Relaxed surfaces of AlHfB4 (P6/mmm)

Miller indices refer to the conventional cell with roughly a = 3.1 Å, c = 6.8 Å. A slab's termination, or an adsorbate's site, needn't be the most stable one. Unless it was free, the lattice is the bulk crystal's, which may come from another functional.

A (0001) slab (4 Al, 16 B and 4 Hf atoms), relaxed in r2SCAN:
24
Lattice="3.0412 0 0 0 5.2675 0 0 0 28.7906" pbc="T T F"
Al 0 0 7.794
B 0 1.752 9.192
B 0 3.516 9.192
B 1.521 0.881 9.256
B 1.521 4.387 9.256
Hf 1.521 2.634 10.9
Hf 0 0 10.975
B 1.521 0.882 12.795
B 0 1.76 12.78
B 0 3.508 12.78
B 1.521 4.386 12.795
Al 0 0 14.406
Al 1.521 2.634 14.385
B 1.521 0.874 16.01
B 0 1.752 15.996
B 0 3.516 15.996
B 1.521 4.394 16.01
Hf 1.521 2.634 17.816
Hf 0 0 17.891
B 0 1.753 19.535
B 0 3.515 19.535
B 1.521 0.882 19.599
B 1.521 4.386 19.599
Al 1.521 2.634 20.996

A (0001) slab (2 Al, 8 B and 2 Hf atoms), relaxed in r2SCAN with the first 6 atoms held:
12
Lattice="3.0412 0 0 -1.5206 2.6337 0 0 0 27.1725" pbc="T T F"
Hf 0 0 10.948
B 1.521 0.878 12.777
B 0 1.756 12.777
Al 0 0 14.395
B 1.521 0.878 16.013
B 0 1.756 16.013
Al 0 0 7.485
B 1.521 0.878 9.144
B 0 1.756 9.144
Hf 0 0 17.877
B 1.521 0.878 19.49
B 0 1.756 19.49
